Relaxed structures from a DFT study of interstitial H near the interface of HfO2/SiO2 on Si0.75Ge0.25(001) strained to Si

They can include metastable forms and reference structures, such as a clean host or a free molecule. Learned potentials proposed many of the starting structures, and made any amorphous part.

A periodic cell (Ge44H9Hf66O260Si200, net moment 1 μB), relaxed in HSE06:
579
Lattice="10.8885 10.8885 0 -10.8885 10.8885 0 1.0626 -0.3853 38.1647" pbc="T T T"
O -2.562 8.113 0.145
O 2.868 13.609 0.111
O -8.057 13.651 0.091
Si -1.41 9.256 0.215
Si -6.851 14.741 0.233
Si 4.047 14.73 0.241
O -2.57 19.025 0.153
Si -1.41 20.161 0.212
Si 1.592 1.741 0.337
Si 2 7.056 0.301
Si -6.777 9.439 0.326
Si 4.071 9.382 0.298
Si 1.613 12.6 0.347
Si 2.045 18.002 0.294
Si -3.682 6.975 0.413
Si -3.686 17.881 0.414
Si -1.754 3.562 0.505
Si -3.442 12.634 0.522
Si 7.496 12.685 0.507
Si -1.817 14.38 0.501
Si 0.25 8.132 1.515
Si 0.26 19.035 1.5
Si 3.062 5.498 1.646
Ge 2.834 10.926 1.575
Si 8.508 10.934 1.648
Ge -8.059 10.963 1.577
Si -5.235 13.654 1.63
Si 5.678 13.657 1.633
Si 3.06 16.393 1.63
Ge -2.587 5.38 1.749
Ge -5.289 8.178 1.654
Ge 5.588 8.181 1.652
Si -2.387 10.906 1.653
Ge 0.048 13.625 1.747
Ge -2.568 16.266 1.706
Ge 0.062 2.752 1.773
Si 4.3 12.252 2.95
Si -1.063 17.665 2.941
Ge 1.55 4.208 3.006
Si -1.075 6.779 2.965
Si -9.369 9.525 2.98
Si 1.517 9.51 2.988
Ge -3.869 9.597 3.002
Ge 7.016 9.613 2.985
Si -6.602 12.269 2.968
Ge 1.536 15.097 2.979
Si -3.976 4.089 3.15
Si -6.558 6.793 3.11
Si 4.333 6.794 3.115
Si -3.965 14.974 3.12
Si -1.124 1.287 3.181
Si -1.129 12.165 3.171
Ge 2.922 13.62 4.345
Ge -2.478 19.031 4.336
Si -2.544 2.709 4.433
Si 0.194 5.501 4.446
Ge -2.478 8.141 4.364
Si -7.978 8.195 4.37
Si 2.911 8.189 4.379
Si -5.279 10.927 4.388
Si 5.611 10.927 4.391
Ge -7.964 13.626 4.377
Si -2.543 13.596 4.417
Si 0.194 16.388 4.434
Si -5.245 5.468 4.523
Si -10.632 10.84 4.478
Si 0.254 10.834 4.477
Si -5.233 16.352 4.511
Si 1.562 17.736 5.747
Si 1.582 1.363 5.813
Si -1.16 4.09 5.786
Si 4.262 4.105 5.788
Si -3.851 6.821 5.831
Si 1.564 6.847 5.758
Si 7.043 6.823 5.818
Si -6.608 9.543 5.772
Si -1.145 9.51 5.781
Si 4.281 9.542 5.773
Si -3.912 12.257 5.752
Si 1.584 12.252 5.799
Si 6.975 12.253 5.758
Si -1.161 14.978 5.774
Si 4.248 14.986 5.779
Si -1.148 20.396 5.768
Ge -2.535 10.887 7.134
Ge 8.356 10.881 7.133
Ge -5.277 13.603 7.147
Ge 5.605 13.604 7.144
Si 0.205 2.728 7.166
Si -2.485 5.463 7.179
Ge 2.905 5.477 7.163
Ge 0.182 8.142 7.179
Si -5.234 8.191 7.168
Si 5.658 8.189 7.163
Si -7.928 10.925 7.171
Si 2.96 10.927 7.166
Si 0.206 13.617 7.155
Si -2.483 16.353 7.17
Ge 2.899 16.364 7.157
Ge 0.181 19.03 7.169
Si -1.156 1.361 8.521
Ge -3.899 4.114 8.545
Si 1.54 4.101 8.548
Si -6.575 6.812 8.537
Si 4.318 6.815 8.539
Ge -9.325 9.563 8.544
Ge 1.566 9.567 8.546
Si -1.154 12.254 8.518
Ge -3.894 15.006 8.543
Si 1.536 14.989 8.544
Si -1.168 6.792 8.6
Si -3.884 9.533 8.559
Si 7.005 9.531 8.558
Si -6.598 12.255 8.585
Si 4.288 12.254 8.584
Si -1.168 17.681 8.595
Si 2.943 2.789 9.899
Si -5.266 5.467 9.944
Si 5.625 5.467 9.945
Si -2.533 8.181 9.94
Si 8.357 8.179 9.938
Si -5.201 10.912 9.934
Si 0.141 10.89 9.91
Si 5.687 10.911 9.931
Si 11.029 10.888 9.91
Ge -2.531 13.581 9.948
Ge 8.354 13.578 9.948
Si 2.941 13.678 9.897
Si 0.203 16.33 9.948
Si 0.205 5.442 9.951
Ge -7.927 8.168 9.953
Ge 2.965 8.17 9.953
Si 1.548 1.391 11.126
Si 1.547 12.281 11.125
Si -1.19 4.106 11.28
Si -3.911 6.828 11.277
Si 1.56 6.802 11.324
Si 6.979 6.828 11.277
Si -1.199 9.542 11.347
Si 9.689 9.54 11.347
Si -6.517 9.553 11.283
Si 4.373 9.554 11.284
Si -1.189 14.997 11.281
Si 1.558 17.69 11.324
Si 4.302 4.11 11.353
Si -3.891 12.227 11.395
Si 6.996 12.224 11.396
Si 4.3 14.998 11.352
Ge 0.166 2.651 12.541
Ge -7.936 10.988 12.5
Ge 2.953 10.989 12.5
Ge 0.167 13.541 12.542
Ge -2.565 5.472 12.681
Si 2.973 5.532 12.702
Ge -5.206 8.186 12.747
Si 0.201 8.176 12.675
Ge 5.684 8.186 12.748
Ge -2.564 16.361 12.683
Si 2.972 16.42 12.702
Si 0.201 19.064 12.675
Si -2.556 10.859 12.797
Si 8.332 10.857 12.797
Si -5.234 13.617 12.758
Si 5.653 13.617 12.757
Ge 1.559 4.07 13.878
Si -9.25 9.587 13.866
Si 1.638 9.588 13.865
Ge 1.559 14.959 13.88
Si -1.156 6.845 14.065
Si -6.609 12.217 14.065
Si -1.124 12.2 14.059
Si 4.279 12.217 14.066
Si 9.764 12.199 14.059
Si -3.912 14.99 14.148
Si 6.976 14.989 14.147
Si -1.156 17.734 14.066
Si -6.657 6.911 14.183
Si 4.232 6.911 14.183
Ge -3.857 9.516 14.345
Ge 7.032 9.516 14.347
Si 2.632 2.495 15.226
Si 0.013 5.204 15.217
Si 2.632 13.384 15.227
Si 0.014 16.094 15.219
Si 0.543 0.17 15.29
Si -2.19 2.962 15.308
Si -7.637 8.769 15.342
Si 3.252 8.77 15.341
Si 0.543 11.059 15.29
Si -2.189 13.852 15.308
Si -5.05 5.754 15.445
Si 5.839 5.754 15.446
Si -5.838 10.418 15.384
Si 5.05 10.418 15.384
Si -2.639 7.822 15.626
Si 8.249 7.823 15.627
O 1.557 1.373 15.727
O 1.557 12.261 15.727
O -1.088 4.096 15.776
O -1.087 14.985 15.777
O -3.826 6.74 15.885
O 7.063 6.74 15.886
H 0.771 5.812 16.33
H 0.772 16.701 16.331
O 3.054 3.289 16.576
O -2.731 13.088 16.647
O 8.157 13.087 16.648
O 3.055 14.177 16.576
O 0.303 10.241 16.695
O 0.303 21.129 16.695
O 2.476 8.651 16.814
H -5.597 10.845 16.792
H 5.29 10.845 16.792
O 2.475 19.538 16.815
O 5.126 5.389 16.865
O 5.125 16.279 16.864
O -1.989 8.063 17.119
O -1.989 18.952 17.12
Si 1.277 9.362 17.669
Si 1.277 20.25 17.669
Si 2.584 3.377 18.117
Si 2.585 14.265 18.118
O -4.422 14.421 18.064
O 6.466 14.422 18.062
O 1.066 3.979 18.231
O -0.847 5.911 18.167
Si -3.031 13.599 18.15
Si 7.857 13.599 18.151
O 1.066 14.867 18.232
O -0.847 16.799 18.168
Si 5.311 4.64 18.273
Si 5.311 15.529 18.272
Si -1.097 7.498 18.358
O 0.333 8.251 18.366
Si -1.097 18.386 18.359
O 0.333 19.139 18.367
O -1.668 3.471 18.63
O -1.668 14.36 18.63
O -8.225 12.792 18.747
O 2.664 12.792 18.748
O 3.821 4.213 18.78
Si -0.39 4.485 18.804
O -8.928 10.264 18.825
O 1.96 10.264 18.825
O 3.821 15.102 18.78
Si -0.389 15.373 18.804
O -3.415 12.375 19.107
O 7.47 12.378 19.111
O -4.95 5.564 19.446
O 5.939 5.564 19.447
Si -8.836 11.639 19.677
Si 2.053 11.639 19.677
O -1.868 7.747 19.79
O -1.87 18.633 19.79
O 0.547 1.251 20.045
O 0.548 12.14 20.046
O -4.231 10.071 20.129
O 6.655 10.072 20.131
O -0.18 4.709 20.377
Si -3.365 11.43 20.402
Si 7.522 11.431 20.405
O -0.18 15.598 20.378
O -1.775 11.135 20.615
O 9.112 11.136 20.614
Si -4.518 5.183 20.962
O -7.976 11.461 21.025
O 2.914 11.461 21.025
Si -4.517 16.072 20.963
Si -0.51 1.021 21.216
O -3.079 4.529 21.246
Si -0.509 11.91 21.218
O -3.077 15.418 21.247
Si -1.699 7.982 21.387
Si -1.699 18.87 21.387
Hf -4.901 8.792 21.451
Hf 5.988 8.792 21.454
O 5.263 15.049 21.594
O -5.624 15.05 21.595
O -4.525 6.655 21.662
O 6.365 6.655 21.663
O 3.235 5.76 21.833
O -0.542 8.94 21.784
O -3.835 12.099 21.786
O 7.053 12.098 21.79
O 3.235 16.648 21.831
O -0.54 19.829 21.779
Hf -1.189 4.456 21.986
O -6.743 8.227 22.045
O 4.145 8.227 22.041
Hf -1.187 15.344 21.988
O -0.866 2.405 22.058
O -0.865 13.294 22.059
O -1.583 6.567 22.229
O -3.048 8.551 22.197
O 7.842 8.551 22.198
O -1.582 17.456 22.23
O 2.84 3.148 22.331
O 1.549 7.707 22.314
O 2.841 14.036 22.331
O 1.549 18.594 22.312
Si 3.874 4.37 22.355
Si 3.874 15.258 22.355
O 0.147 0.274 22.496
Si 3.008 7.19 22.534
O 0.149 11.164 22.497
Si 3.007 18.077 22.534
O -5.481 10.254 22.731
O 5.408 10.253 22.737
Hf -7.765 11.923 22.934
Hf 3.124 11.924 22.934
O 0.376 4.802 23.309
Hf 0.692 9.235 23.295
O 0.377 15.69 23.311
Hf 0.691 20.122 23.292
O -8.302 9.957 23.443
O 2.589 9.959 23.446
Hf -3.324 6.629 23.484
Hf -3.322 17.519 23.486
Hf -4.32 11.736 23.676
Hf 6.568 11.735 23.681
O -6.008 12.823 23.728
O 4.879 12.82 23.733
O 1.574 1.819 23.88
O 1.576 12.708 23.883
O 3.83 4.6 24.01
O -4.431 5.005 23.986
O 3.829 15.488 24.009
O -4.429 15.895 23.988
Hf -0.462 1.541 24.11
O -2.046 4.862 24.106
Hf -0.461 12.431 24.112
O -2.045 15.75 24.107
O 3.341 7.211 24.206
O -5.018 7.603 24.208
O 5.871 7.604 24.209
O -2.492 12.869 24.16
O 8.395 12.87 24.161
O 3.339 18.097 24.206
Hf 1.832 3.829 24.335
Hf -6.452 9.191 24.282
Hf 4.436 9.192 24.288
Hf 1.833 14.718 24.338
O 0.564 7.827 24.824
O 0.563 18.713 24.821
Hf -0.474 6.031 24.887
O -2.171 7.436 24.939
O -0.254 10.611 24.897
O 10.63 10.61 24.894
Hf -0.474 16.918 24.89
O -2.172 18.323 24.944
O -4.677 10.154 25.046
O 6.21 10.153 25.054
Hf 5.031 5.915 25.152
O -7.186 11.22 25.222
O 3.702 11.217 25.232
Hf -3.4 14.493 25.176
Hf 7.487 14.493 25.176
Hf 5.031 16.803 25.152
O 0.105 3.063 25.418
O 0.107 13.95 25.422
O 1.365 5.482 25.614
O 1.365 16.37 25.617
O -4.325 12.564 25.681
O 6.563 12.564 25.685
Hf -6.363 13.076 25.861
Hf 4.526 13.072 25.868
O 2.703 3.005 26.05
O 2.704 13.893 26.054
O -5.314 14.893 26.093
O 5.573 14.893 26.093
Hf 2.147 7.313 26.172
O -7.19 8.773 26.182
O 3.7 8.771 26.187
Hf 2.147 18.202 26.171
O -4.199 6.264 26.488
O 6.688 6.266 26.493
O 3.744 6.022 26.669
O -2.286 9.764 26.678
O 8.6 9.761 26.68
O 3.744 16.911 26.67
O -1.112 5.993 26.763
O -1.11 16.882 26.768
Hf -2.595 7.576 26.938
Hf 8.292 7.576 26.943
Hf 10.518 10.425 26.948
Hf -4.069 10.643 26.905
Hf 6.818 10.64 26.915
O 1.447 0.77 27.013
O 1.274 9.117 27.035
Hf -0.368 10.424 26.951
O 1.451 11.658 27.024
O 1.27 20.005 27.031
O -2.913 3.749 27.071
Hf -7.879 10.469 27.065
Hf 3.013 10.466 27.075
O -2.912 14.638 27.071
O -0.969 1.453 27.202
O -0.965 12.34 27.204
Hf 0.927 2.708 27.319
Hf 0.929 13.595 27.323
O -6.207 11.787 27.502
O 4.684 11.784 27.51
O -4.392 8.82 27.709
O 6.498 8.821 27.726
Hf -4.387 4.914 28.057
Hf -4.386 15.803 28.059
O 1.932 6.895 28.227
O -0.921 7.929 28.178
O 1.933 17.784 28.228
O -0.923 18.815 28.183
O -3.637 12.026 28.334
O 7.251 12.024 28.342
O -0.512 3.91 28.36
O -0.513 14.798 28.367
O 2.233 3.78 28.478
Hf -2.024 13.38 28.54
Hf 8.863 13.382 28.539
O 2.232 14.666 28.484
O -5.988 14.569 28.631
O 4.9 14.567 28.63
Hf 3.371 5.463 28.654
O -2.872 6.17 28.704
Hf 3.37 16.349 28.655
O -2.87 17.055 28.71
Hf -0.94 5.854 28.905
Hf -0.938 16.742 28.907
O -5.679 6.393 29.004
O 5.208 6.395 29.007
O -8.129 9.717 29.026
O 2.766 9.71 29.038
O -0.275 10.321 29.03
O 10.612 10.323 29.027
Hf 0.824 8.504 29.137
Hf 0.822 19.393 29.135
Hf -5.3 12.766 29.358
Hf 5.585 12.766 29.363
O 0.91 1.864 29.515
Hf -5.122 8.332 29.537
O 0.908 12.753 29.525
Hf 5.761 8.331 29.556
O -3.598 14.348 29.569
O 7.289 14.348 29.57
O -5.49 10.485 29.798
O 5.396 10.482 29.813
O -7.167 12.396 30.051
O 3.72 12.394 30.059
O 0.167 6.93 30.271
O 0.168 17.818 30.272
Hf 2.345 2.965 30.361
O -1.635 12.745 30.427
O 9.257 12.751 30.427
Hf 2.343 13.853 30.37
O 2.882 5.1 30.535
O -3.511 8.22 30.524
O 7.371 8.206 30.54
O 2.882 15.985 30.537
Hf -7.286 10.369 30.669
Hf 3.602 10.363 30.687
Hf -0.006 11.365 30.744
Hf 10.883 11.367 30.74
O -1.353 4.638 30.915
O -1.35 15.513 30.947
O -6.482 8.481 31.032
O 0.893 9.349 31.045
O 0.893 20.241 31.041
O 4.41 8.479 31.064
O -5.04 13.37 31.402
O 5.848 13.375 31.407
Hf -2.968 14.121 31.557
Hf 7.922 14.118 31.559
O 1.937 0.847 31.754
O 1.057 3.678 31.826
O 1.939 11.725 31.76
O 1.06 14.562 31.846
Si -0.312 4.485 32.129
Si -3.178 8.408 32.09
Si 7.712 8.399 32.104
O 3.508 3.383 32.217
O -3.818 4.913 32.246
O 3.507 14.271 32.223
Si -0.309 15.367 32.163
O -3.828 15.8 32.239
Hf 0.267 7.856 32.303
Hf 0.272 18.743 32.3
O 2.395 7.204 32.422
O -1.722 7.843 32.353
O -1.014 10.978 32.441
O 9.876 10.979 32.437
O 2.4 18.095 32.403
O -1.716 18.729 32.357
O -3.428 9.95 32.474
O 7.465 9.943 32.484
Hf 2.51 5.178 32.618
Hf 2.516 16.072 32.621
Si -6.064 13.479 32.671
Si 4.823 13.478 32.675
O 0.346 5.802 32.774
O -7.679 9.838 32.832
O -3.072 12.592 32.798
O 7.81 12.585 32.795
O 0.355 16.693 32.787
O -4.385 7.585 32.899
O 6.513 7.58 32.925
O 3.205 9.831 32.864
O -6.646 12.002 33.036
O 4.242 11.998 33.037
O 4.735 5.948 33.115
Hf 4.052 7.944 33.128
Hf -6.821 7.954 33.085
Si -2.483 11.13 33.089
Si 8.409 11.127 33.088
Si -8.152 11.356 33.14
O 4.732 16.837 33.095
O -1.121 3.574 33.237
Si -4.511 5.936 33.247
Si 2.734 11.354 33.152
Si 6.383 5.93 33.256
O -1.106 14.472 33.288
O -5.467 14.186 34.012
O 5.417 14.184 34.018
O 0.292 8.701 34.098
O 0.301 19.588 34.096
O 1.914 0.769 34.458
O 1.907 11.668 34.461
O 2.436 5.191 34.578
O 2.461 16.118 34.582
O -3.706 5.845 34.661
O -2.64 10.936 34.708
O 8.263 10.942 34.71
O -3.677 16.706 34.657
Si -0.913 3.416 34.896
Si -0.914 14.289 34.945
O 3.433 18.55 34.944
O 3.412 7.6 34.982
O 0.612 2.864 35.239
O 0.595 13.72 35.305
O -1.269 4.891 35.436
O -1.63 7.447 35.41
O -2.117 13.358 35.448
O 8.788 13.372 35.428
O -1.602 18.313 35.41
O 3.475 2.518 35.49
Si -0.135 8.12 35.531
O 3.476 13.399 35.504
Si -5.789 13.659 35.537
Si 5.101 13.654 35.543
O -1.259 15.754 35.521
Si -0.12 19.011 35.532
Si 1.947 1.934 35.594
Si -2.408 6.046 35.626
Si 2.438 6.437 35.602
Si 1.95 12.806 35.625
Si -2.396 16.924 35.642
Si 2.481 17.385 35.58
Si -3.105 12.097 35.729
Si 7.8 12.111 35.721
O -4.713 12.428 35.664
O 6.189 12.432 35.664
O 0.932 6.964 35.884
O 0.972 17.882 35.901
O -0.078 9.186 36.785
O -5.453 14.646 36.792
O 5.435 14.64 36.8
O -0.085 20.086 36.78
O 2.959 16.849 37.034
O 1.862 1.234 37.05
O 2.84 5.864 37.071
O -3.028 5.975 37.123
O 1.906 12.05 37.055
O -3.052 16.899 37.124
O -2.813 11.619 37.234
O 8.108 11.655 37.229
H -5.055 9.636 37.293
H 5.783 9.576 37.258
H 1.997 15.033 37.321
H -0.199 3.618 37.352
H 1.385 14.662 37.54
O 4.022 7.902 37.987
O -6.839 7.978 38.01
